Relaxed surfaces of Ag3GeTe4 (I-42m)

Miller indices refer to the conventional cell with roughly a = 6.4 Å, c = 12.7 Å. A slab's termination, or an adsorbate's site, needn't be the most stable one. Unless it was free, the lattice is the bulk crystal's, which may come from another functional.

A (001) slab (6 Ag, 2 Ge and 8 Te atoms), relaxed in r2SCAN:
16
Lattice="6.2791 0 0 0 6.2791 0 0 0 27.0356" pbc="T T F"
Ag 0 3.14 8.732
Te 1.684 1.157 8.796
Te 4.595 5.122 8.796
Ag 3.14 3.14 10.152
Ge 0 0 10.409
Te 4.795 1.604 11.903
Te 1.484 4.675 11.903
Ag 3.14 0 13.382
Ag 0 3.14 13.654
Te 1.656 1.535 15.132
Te 4.623 4.744 15.132
Ge 3.14 3.14 16.627
Ag 0 0 16.883
Te 4.824 1.983 18.239
Te 1.455 4.297 18.239
Ag 3.14 0 18.304

A (001) slab with H added as an adsorbate (6 Ag, 2 Ge, 1 H and 8 Te atoms), relaxed in r2SCAN with the first 9 atoms held:
17
Lattice="6.2791 0 0 0 6.2791 0 0 0 27.0356" pbc="T T F"
Te 1.684 1.157 7.546
Ag 0 3.14 7.482
Te 4.595 5.122 7.546
Ag 3.14 3.14 8.902
Ge 0 0 9.159
Te 4.795 1.604 10.653
Te 1.484 4.675 10.653
Ag 3.14 0 12.132
Ag 0 3.14 12.404
Te 1.599 1.49 13.949
Te 4.506 4.629 13.929
Ag 0.338 5.705 15.36
Ge 3.056 3.065 15.489
H 6.063 2.003 15.955
Ag 3.959 5.888 16.542
Te 4.889 2.038 17.159
Te 1.78 4.421 17.289

A (001) slab with H added as an adsorbate (6 Ag, 2 Ge, 1 H and 8 Te atoms), relaxed in r2SCAN with the first 9 atoms held:
17
Lattice="6.2791 0 0 0 6.2791 0 0 0 27.0356" pbc="T T F"
Te 1.684 1.157 7.546
Ag 0 3.14 7.482
Te 4.595 5.122 7.546
Ag 3.14 3.14 8.902
Ge 0 0 9.159
Te 4.795 1.604 10.653
Te 1.484 4.675 10.653
Ag 3.14 0 12.132
Ag 0 3.14 12.404
Te 1.9 1.787 13.881
Te 4.608 4.726 13.95
H 1.017 0.849 15.013
Ge 3.254 3.276 15.642
Ag 5.949 6.041 16.032
Te 4.921 2.046 17.224
Te 1.545 4.384 17.265
Ag 3.256 0.059 17.466

A (001) slab with O2H added as an adsorbate (6 Ag, 2 Ge, 1 H, 2 O and 8 Te atoms), relaxed in r2SCAN with the first 9 atoms held:
19
Lattice="6.2791 0 0 0 6.2791 0 0 0 27.0356" pbc="T T F"
Te 1.684 1.157 7.546
Ag 0 3.14 7.482
Te 4.595 5.122 7.546
Ag 3.14 3.14 8.902
Ge 0 0 9.159
Te 4.795 1.604 10.653
Te 1.484 4.675 10.653
Ag 3.14 0 12.132
Ag 0 3.14 12.404
Te 4.528 4.625 13.919
Te 1.571 1.478 13.977
Ag 0.422 5.661 15.401
Ge 3.149 2.981 15.468
Ag 4.017 5.854 16.527
Te 5.169 1.917 16.908
Te 1.917 4.332 17.308
O 4.369 2.2 18.739
H 4.046 4.007 19.157
O 4.835 3.452 19.287

A (001) slab (6 Ag, 2 Ge and 8 Te atoms), relaxed in r2SCAN with the first 9 atoms held:
16
Lattice="6.2791 0 0 0 6.2791 0 0 0 27.0356" pbc="T T F"
Te 1.684 1.157 7.546
Ag 0 3.14 7.482
Te 4.595 5.122 7.546
Ag 3.14 3.14 8.902
Ge 0 0 9.159
Te 4.795 1.604 10.653
Te 1.484 4.675 10.653
Ag 3.14 0 12.132
Ag 0 3.14 12.404
Te 1.639 1.52 13.88
Te 4.6 4.717 13.906
Ge 3.124 3.091 15.409
Ag 0.047 0.009 15.609
Ag 3.715 5.956 16.708
Te 4.879 2.03 17.021
Te 1.578 4.409 17.03
